Relaxed structures from a DFT study of the Si adatom on Si-terminated I4/mmm Pt2Si(110)

They can include metastable forms and reference structures, such as a clean host or a free molecule. Learned potentials proposed many of the starting structures, and made any amorphous part.

A slab (Pt48Si33), relaxed in r2SCAN with the first 32 atoms held:
81
Lattice="3.2715 -12.2163 0 8.7018 8.1442 0 0 0 23" pbc="T T F"
Si 1.636 -6.108 6.5
Si 5.717 -6.108 6.5
Si 1.906 -2.036 6.5
Si 5.987 -2.036 6.5
Si 10.068 -2.036 6.5
Si 2.175 2.036 6.5
Si 6.256 2.036 6.5
Si 6.526 6.108 6.5
Pt 3.406 -10.18 7.894
Pt 5.582 -8.144 7.894
Pt 3.676 -6.108 7.894
Pt 7.757 -6.108 7.894
Pt 1.771 -4.072 7.894
Pt 5.852 -4.072 7.894
Pt 9.933 -4.072 7.894
Pt 3.946 -2.036 7.894
Pt 8.027 -2.036 7.894
Pt 2.041 0 7.894
Pt 6.122 0 7.894
Pt 10.203 0 7.894
Pt 4.216 2.036 7.894
Pt 8.297 2.036 7.894
Pt 6.391 4.072 7.894
Pt 8.567 6.108 7.894
Si 3.541 -8.144 9.289
Si 3.811 -4.072 9.289
Si 7.892 -4.072 9.289
Si 0 0 9.289
Si 4.081 0 9.289
Si 8.162 0 9.289
Si 4.351 4.072 9.289
Si 8.432 4.072 9.289
Pt 3.405 -10.177 10.745
Pt 5.58 -8.139 10.735
Pt 3.659 -6.115 10.747
Pt 7.741 -6.111 10.728
Pt 1.771 -4.08 10.741
Pt 5.853 -4.071 10.748
Pt 3.962 -2.034 10.736
Pt 2.051 0.012 10.729
Pt 6.125 -0.005 10.743
Pt 10.197 -0.001 10.747
Pt 4.221 2.037 10.737
Pt 6.383 4.063 10.72
Pt 8.576 6.113 10.715
Pt 9.932 -4.067 10.753
Pt 8.03 -2.033 10.751
Pt 8.298 2.038 10.752
Si 5.44 -10.169 12.144
Si 9.776 -6.11 12.129
Si 1.936 -2.037 12.132
Si 5.684 -6.104 12.153
Si 6 -2.044 12.175
Si 10.074 -2.047 12.18
Si 6.275 2.018 12.156
Si 10.314 2.046 12.178
Pt 6.342 4.059 13.549
Pt 8.57 6.165 13.498
Pt 3.407 -10.191 13.618
Pt 5.563 -8.151 13.583
Pt 3.651 -6.103 13.599
Pt 7.716 -6.138 13.56
Pt 1.712 -4.056 13.604
Pt 5.836 -4.081 13.601
Pt 9.964 -4.1 13.637
Pt 8.043 -2.054 13.61
Pt 3.948 -2.031 13.589
Pt 2.075 0.015 13.578
Pt 6.136 -0.003 13.595
Pt 10.2 0.009 13.592
Pt 4.215 2.029 13.572
Pt 8.29 2.086 13.64
Si 3.535 -8.151 14.839
Si 3.763 -4.056 14.818
Si 7.902 -4.122 14.822
Si 4.088 0.006 14.838
Si 8.171 0.011 14.829
Si 4.338 4.056 14.836
Si 8.336 4.208 14.883
Si 0.15 0.057 14.961
Si 7.561 6.483 15.846

A slab (Pt48Si33), relaxed in r2SCAN with the first 32 atoms held:
81
Lattice="3.2715 -12.2163 0 8.7018 8.1442 0 0 0 23" pbc="T T F"
Si 1.636 -6.108 6.5
Si 5.717 -6.108 6.5
Si 1.906 -2.036 6.5
Si 5.987 -2.036 6.5
Si 10.068 -2.036 6.5
Si 2.175 2.036 6.5
Si 6.256 2.036 6.5
Si 6.526 6.108 6.5
Pt 3.406 -10.18 7.894
Pt 5.582 -8.144 7.894
Pt 3.676 -6.108 7.894
Pt 7.757 -6.108 7.894
Pt 1.771 -4.072 7.894
Pt 5.852 -4.072 7.894
Pt 9.933 -4.072 7.894
Pt 3.946 -2.036 7.894
Pt 8.027 -2.036 7.894
Pt 2.041 0 7.894
Pt 6.122 0 7.894
Pt 10.203 0 7.894
Pt 4.216 2.036 7.894
Pt 8.297 2.036 7.894
Pt 6.391 4.072 7.894
Pt 8.567 6.108 7.894
Si 3.541 -8.144 9.289
Si 3.811 -4.072 9.289
Si 7.892 -4.072 9.289
Si 0 0 9.289
Si 4.081 0 9.289
Si 8.162 0 9.289
Si 4.351 4.072 9.289
Si 8.432 4.072 9.289
Pt 5.578 -8.14 10.743
Pt 7.742 -6.111 10.736
Pt 5.85 -4.074 10.748
Pt 9.933 -4.064 10.741
Pt 3.962 -2.033 10.728
Pt 8.044 -2.029 10.747
Pt 2.049 0.009 10.72
Pt 6.123 -0.005 10.735
Pt 10.208 0.001 10.747
Pt 4.211 2.035 10.738
Pt 8.298 2.032 10.745
Pt 6.381 4.06 10.729
Pt 8.558 6.104 10.715
Pt 3.406 -10.182 10.752
Pt 3.673 -6.111 10.75
Pt 1.772 -4.077 10.752
Si 9.768 -6.107 12.132
Si 1.927 -2.034 12.128
Si 6.263 2.025 12.144
Si 5.429 -10.163 12.156
Si 5.704 -6.101 12.175
Si 6.019 -2.04 12.153
Si 10.091 -2.046 12.178
Si 10.331 2.047 12.18
Pt 2.089 0.012 13.55
Pt 8.564 6.052 13.498
Pt 3.413 -10.23 13.639
Pt 5.567 -8.141 13.595
Pt 3.66 -6.09 13.61
Pt 7.756 -6.113 13.589
Pt 5.868 -4.063 13.6
Pt 9.991 -4.088 13.604
Pt 1.74 -4.044 13.637
Pt 3.987 -2.007 13.56
Pt 8.052 -2.041 13.599
Pt 6.14 0.007 13.584
Pt 10.205 -0.009 13.592
Pt 4.217 2.042 13.572
Pt 8.297 2.048 13.618
Pt 6.358 4.057 13.578
Si 3.532 -8.156 14.829
Si 7.94 -4.088 14.818
Si 3.801 -4.023 14.823
Si 4.093 0.015 14.836
Si 8.169 0.007 14.838
Si 4.345 4.066 14.837
Si 0.095 -0.135 14.884
Si 8.283 4.016 14.961
Si 0.869 -2.408 15.847

A slab (Pt48Si33), relaxed in r2SCAN with the first 32 atoms held:
81
Lattice="3.2715 -12.2163 0 8.7018 8.1442 0 0 0 23" pbc="T T F"
Si 1.636 -6.108 6.5
Si 5.717 -6.108 6.5
Si 1.906 -2.036 6.5
Si 5.987 -2.036 6.5
Si 10.068 -2.036 6.5
Si 2.175 2.036 6.5
Si 6.256 2.036 6.5
Si 6.526 6.108 6.5
Pt 3.406 -10.18 7.894
Pt 5.582 -8.144 7.894
Pt 3.676 -6.108 7.894
Pt 7.757 -6.108 7.894
Pt 1.771 -4.072 7.894
Pt 5.852 -4.072 7.894
Pt 9.933 -4.072 7.894
Pt 3.946 -2.036 7.894
Pt 8.027 -2.036 7.894
Pt 2.041 0 7.894
Pt 6.122 0 7.894
Pt 10.203 0 7.894
Pt 4.216 2.036 7.894
Pt 8.297 2.036 7.894
Pt 6.391 4.072 7.894
Pt 8.567 6.108 7.894
Si 3.541 -8.144 9.289
Si 3.811 -4.072 9.289
Si 7.892 -4.072 9.289
Si 0 0 9.289
Si 4.081 0 9.289
Si 8.162 0 9.289
Si 4.351 4.072 9.289
Si 8.432 4.072 9.289
Pt 3.415 -10.173 10.72
Pt 5.58 -8.15 10.737
Pt 3.671 -6.106 10.735
Pt 7.744 -6.118 10.729
Pt 1.779 -4.056 10.747
Pt 5.848 -4.071 10.745
Pt 9.928 -4.081 10.715
Pt 3.948 -2.031 10.747
Pt 10.206 0.016 10.728
Pt 4.22 2.032 10.743
Pt 8.295 2.035 10.748
Pt 6.388 4.057 10.736
Pt 8.575 6.108 10.741
Pt 8.022 -2.035 10.752
Pt 2.039 -0.001 10.752
Pt 6.118 -0.003 10.75
Si 5.706 -6.1 12.144
Si 10.07 -2.014 12.128
Si 6.526 6.079 12.132
Si 1.634 -6.076 12.153
Si 1.897 -2.013 12.178
Si 5.997 -2.043 12.18
Si 2.191 2.017 12.157
Si 6.262 2.023 12.175
Pt 9.877 -4.069 13.499
Pt 3.42 -10.134 13.55
Pt 5.587 -8.144 13.571
Pt 3.684 -6.091 13.583
Pt 7.741 -6.139 13.578
Pt 5.864 -4.073 13.618
Pt 1.767 -4.047 13.599
Pt 8.052 -2.068 13.637
Pt 3.937 -2.033 13.592
Pt 1.99 0.009 13.64
Pt 6.138 -0.017 13.61
Pt 10.233 0.038 13.56
Pt 4.217 2.021 13.594
Pt 8.306 2.052 13.6
Pt 6.387 4.071 13.588
Pt 8.554 6.167 13.604
Si 3.556 -8.134 14.835
Si 3.818 -4.066 14.837
Si 4.068 -0.008 14.829
Si 8.209 -0.012 14.823
Si 4.344 4.067 14.835
Si 8.419 4.121 14.818
Si 11.846 -3.971 14.886
Si 7.826 -4.217 14.962
Si 9.628 -3.047 15.849

A slab (Pt48Si33), relaxed in r2SCAN with the first 32 atoms held:
81
Lattice="3.2715 -12.2163 0 8.7018 8.1442 0 0 0 23" pbc="T T F"
Si 1.636 -6.108 6.5
Si 5.717 -6.108 6.5
Si 1.906 -2.036 6.5
Si 5.987 -2.036 6.5
Si 10.068 -2.036 6.5
Si 2.175 2.036 6.5
Si 6.256 2.036 6.5
Si 6.526 6.108 6.5
Pt 3.406 -10.18 7.894
Pt 5.582 -8.144 7.894
Pt 3.676 -6.108 7.894
Pt 7.757 -6.108 7.894
Pt 1.771 -4.072 7.894
Pt 5.852 -4.072 7.894
Pt 9.933 -4.072 7.894
Pt 3.946 -2.036 7.894
Pt 8.027 -2.036 7.894
Pt 2.041 0 7.894
Pt 6.122 0 7.894
Pt 10.203 0 7.894
Pt 4.216 2.036 7.894
Pt 8.297 2.036 7.894
Pt 6.391 4.072 7.894
Pt 8.567 6.108 7.894
Si 3.541 -8.144 9.289
Si 3.811 -4.072 9.289
Si 7.892 -4.072 9.289
Si 0 0 9.289
Si 4.081 0 9.289
Si 8.162 0 9.289
Si 4.351 4.072 9.289
Si 8.432 4.072 9.289
Pt 3.42 -10.171 10.729
Pt 5.584 -8.139 10.737
Pt 3.672 -6.104 10.743
Pt 7.748 -6.116 10.721
Pt 9.938 -4.063 10.715
Pt 3.945 -2.041 10.747
Pt 8.02 -2.035 10.741
Pt 2.045 -0.001 10.744
Pt 6.114 -0.016 10.746
Pt 10.206 0.015 10.736
Pt 4.222 2.034 10.735
Pt 8.299 2.038 10.748
Pt 6.388 4.056 10.728
Pt 1.774 -4.069 10.75
Pt 5.854 -4.071 10.752
Pt 8.572 6.107 10.752
Si 10.069 -2.006 12.132
Si 2.187 2.029 12.144
Si 6.524 6.087 12.128
Si 5.701 -6.089 12.157
Si 5.996 -2.059 12.178
Si 1.896 -2.028 12.179
Si 6.259 2.004 12.153
Si 10.332 2.049 12.175
Pt 9.989 -4.074 13.499
Pt 3.424 -10.148 13.578
Pt 5.576 -8.144 13.571
Pt 7.744 -6.154 13.55
Pt 3.675 -6.093 13.594
Pt 1.755 -4.055 13.61
Pt 5.902 -4.081 13.639
Pt 8.041 -2.094 13.604
Pt 3.956 -2.039 13.592
Pt 2.031 0.002 13.618
Pt 6.127 -0.025 13.598
Pt 10.208 0.001 13.589
Pt 4.209 2.019 13.583
Pt 8.288 2.021 13.601
Pt 6.361 4.034 13.56
Pt 8.543 6.141 13.635
Si 7.607 -8.154 14.835
Si 3.549 -8.139 14.836
Si 3.824 -4.063 14.828
Si 4.076 -0.006 14.838
Si 8.176 -0.048 14.819
Si 8.385 4.086 14.823
Si 8.02 -4.173 14.885
Si 3.339 -12.072 14.96
Si 10.238 -5.098 15.847
